Relaxed crystal structures

CdTh4Te3 (Im-3m), relaxed in r2SCAN+rVV10:
{"group": "Im-3m", "cell": {"a": 7.673}, "sites": [["Th", "8c", 0.25, 0.25, 0.25], ["Cd", "2a", 0, 0, 0], ["Te", "6b", 0, 0.5, 0.5]]}

Th5CdAs4 (R-3m), relaxed in r2SCAN+rVV10:
{"group": "R-3m", "cell": {"a": 4.213, "c": 54.273}, "sites": [["Cd", "3a", 0, 0, 0], ["Th", "6c", 0, 0, 0.1026], ["Th", "6c", 0, 0, 0.2946], ["Th", "3b", 0, 0, 0.5], ["As", "6c", 0, 0, 0.1989], ["As", "6c", 0, 0, 0.4036]]}

Th5CdAs4 (R3m), relaxed in r2SCAN+rVV10:
{"group": "R3m", "cell": {"a": 4.168, "c": 55.745}, "sites": [["Cd", "3a", 0, 0, 0], ["Th", "3a", 0, 0, 0.3737], ["Th", "3a", 0, 0, 0.1028], ["Th", "3a", 0, 0, 0.833], ["Th", "3a", 0, 0, 0.5634], ["Th", "3a", 0, 0, 0.2926], ["As", "3a", 0, 0, 0.7377], ["As", "3a", 0, 0, 0.4679], ["As", "3a", 0, 0, 0.1981], ["As", "3a", 0, 0, 0.9279]]}

Th5CdGe4 (R3m), relaxed in r2SCAN+rVV10:
{"group": "R3m", "cell": {"a": 4.277, "c": 54.629}, "sites": [["Cd", "3a", 0, 0, 0], ["Th", "3a", 0, 0, 0.3731], ["Th", "3a", 0, 0, 0.103], ["Th", "3a", 0, 0, 0.8333], ["Th", "3a", 0, 0, 0.5634], ["Th", "3a", 0, 0, 0.2926], ["Ge", "3a", 0, 0, 0.7364], ["Ge", "3a", 0, 0, 0.4676], ["Ge", "3a", 0, 0, 0.1986], ["Ge", "3a", 0, 0, 0.9296]]}

Th5CdAs2Se2 (R-3m), relaxed in r2SCAN+rVV10:
{"group": "R-3m", "cell": {"a": 4.193, "c": 54.225}, "sites": [["Cd", "3a", 0, 0, 0], ["Th", "6c", 0, 0, 0.1029], ["Th", "6c", 0, 0, 0.2949], ["Th", "3b", 0, 0, 0.5], ["As", "6c", 0, 0, 0.1989], ["Se", "6c", 0, 0, 0.4033]]}

Th5CdAs4 (I4/m), relaxed in r2SCAN+rVV10:
{"group": "I4/m", "cell": {"a": 9.573, "c": 6.042}, "sites": [["Cd", "2a", 0, 0, 0], ["Th", "2b", 0, 0, 0.5], ["Th", "8h", 0.3091, 0.1033, 0], ["As", "8h", 0.1999, 0.3973, 0]]}

CdTh5Se4 (R-3m), relaxed in r2SCAN+rVV10:
{"group": "R-3m", "cell": {"a": 4.104, "c": 55.772}, "sites": [["Cd", "3a", 0, 0, 0], ["Th", "6c", 0, 0, 0.1031], ["Th", "6c", 0, 0, 0.2945], ["Th", "3b", 0, 0, 0.5], ["Se", "6c", 0, 0, 0.1984], ["Se", "6c", 0, 0, 0.4042]]}

CdTh5Te4 (P4/mmm), relaxed in r2SCAN+rVV10:
{"group": "P4/mmm", "cell": {"a": 3.799, "c": 19.685}, "sites": [["Cd", "1a", 0, 0, 0], ["Th", "2h", 0.5, 0.5, 0.1023], ["Th", "2h", 0.5, 0.5, 0.3024], ["Th", "1d", 0.5, 0.5, 0.5], ["Te", "2g", 0, 0, 0.2058], ["Te", "2g", 0, 0, 0.4018]]}

CdTh3Pa2Te4 (P4/mmm), relaxed in r2SCAN+rVV10:
{"group": "P4/mmm", "cell": {"a": 3.779, "c": 19.503}, "sites": [["Cd", "1a", 0, 0, 0], ["Pa", "2h", 0.5, 0.5, 0.103], ["Th", "2h", 0.5, 0.5, 0.2999], ["Th", "1d", 0.5, 0.5, 0.5], ["Te", "2g", 0, 0, 0.2014], ["Te", "2g", 0, 0, 0.4006]]}

CdTh3Pa2Te4 (P4/mmm), no spin, relaxed in r2SCAN+rVV10:
{"group": "P4/mmm", "cell": {"a": 3.753, "c": 19.289}, "sites": [["Cd", "1a", 0, 0, 0], ["Pa", "2h", 0.5, 0.5, 0.1011], ["Th", "2h", 0.5, 0.5, 0.2969], ["Th", "1d", 0.5, 0.5, 0.5], ["Te", "2g", 0, 0, 0.1947], ["Te", "2g", 0, 0, 0.3992]]}

Th3CdAs2 (Cmcm), relaxed in r2SCAN+rVV10:
{"group": "Cmcm", "cell": {"a": 4.182, "b": 36.498, "c": 4.36}, "sites": [["Th", "4c", 0, 0.0502, 0.25], ["As", "4c", 0, 0.1297, 0.25], ["Th", "4c", 0, 0.2094, 0.25], ["As", "4c", 0, 0.2919, 0.25], ["Th", "4c", 0, 0.375, 0.25], ["Cd", "4c", 0, 0.4743, 0.25]]}

Th7Cd2As5 (Cmmm), relaxed in r2SCAN:
{"group": "Cmmm", "cell": {"a": 4.345, "b": 42.623, "c": 4.224}, "sites": [["Th", "2a", 0, 0, 0], ["As", "4i", 0, 0.0708, 0], ["Th", "4i", 0, 0.1418, 0], ["Cd", "4i", 0, 0.2277, 0], ["As", "2c", 0.5, 0, 0.5], ["Th", "4j", 0, 0.4296, 0.5], ["As", "4j", 0, 0.361, 0.5], ["Th", "4j", 0, 0.2928, 0.5]]}

Th5CdAlAs3 (Amm2), relaxed in r2SCAN:
{"group": "Amm2", "cell": {"a": 4.351, "b": 4.258, "c": 30.062}, "sites": [["As", "2a", 0, 0, 0], ["Th", "2a", 0, 0, 0.1027], ["Cd", "2a", 0, 0, 0.2208], ["Th", "2a", 0, 0, 0.8965], ["Al", "2a", 0, 0, 0.7825], ["Th", "2b", 0.5, 0, 0.5007], ["As", "2b", 0.5, 0, 0.598], ["As", "2b", 0.5, 0, 0.4034], ["Th", "2b", 0.5, 0, 0.696], ["Th", "2b", 0.5, 0, 0.3058]]}

YTh4CdAs4 (I4/m), relaxed in r2SCAN:
{"group": "I4/m", "cell": {"a": 9.55, "c": 6.033}, "sites": [["Cd", "2a", 0, 0, 0], ["Y", "2b", 0, 0, 0.5], ["Th", "8h", 0.3086, 0.1044, 0], ["As", "8h", 0.2019, 0.399, 0]]}

CdTh5Se4 (I4/m), relaxed in r2SCAN+rVV10:
{"group": "I4/m", "cell": {"a": 9.532, "c": 5.967}, "sites": [["Cd", "2a", 0, 0, 0], ["Th", "2b", 0, 0, 0.5], ["Th", "8h", 0.3129, 0.0977, 0], ["Se", "8h", 0.2073, 0.3913, 0]]}

CdTh5Se4 (C2/m), relaxed in r2SCAN+rVV10:
{"group": "C2/m", "cell": {"a": 14.317, "b": 4.132, "c": 10.656, "beta": 120.67}, "sites": [["Cd", "2a", 0, 0, 0], ["Th", "4i", 0.1995, 0, 0.3127], ["Th", "4i", 0.6106, 0, 0.8991], ["Th", "2c", 0, 0, 0.5], ["Se", "4i", 0.4086, 0, 0.6046], ["Se", "4i", 0.797, 0, 0.2095]]}

CdTh5Se4 (Cmcm), relaxed in r2SCAN+rVV10:
{"group": "Cmcm", "cell": {"a": 4.057, "b": 60.762, "c": 4.322}, "sites": [["Th", "4c", 0, 0.0324, 0.25], ["Se", "4c", 0, 0.0812, 0.25], ["Th", "4c", 0, 0.1298, 0.25], ["Se", "4c", 0, 0.179, 0.25], ["Th", "4c", 0, 0.2281, 0.25], ["Se", "4c", 0, 0.2774, 0.25], ["Th", "4c", 0, 0.3267, 0.25], ["Se", "4c", 0, 0.3764, 0.25], ["Th", "4c", 0, 0.4268, 0.25], ["Cd", "4c", 0, 0.4854, 0.25]]}
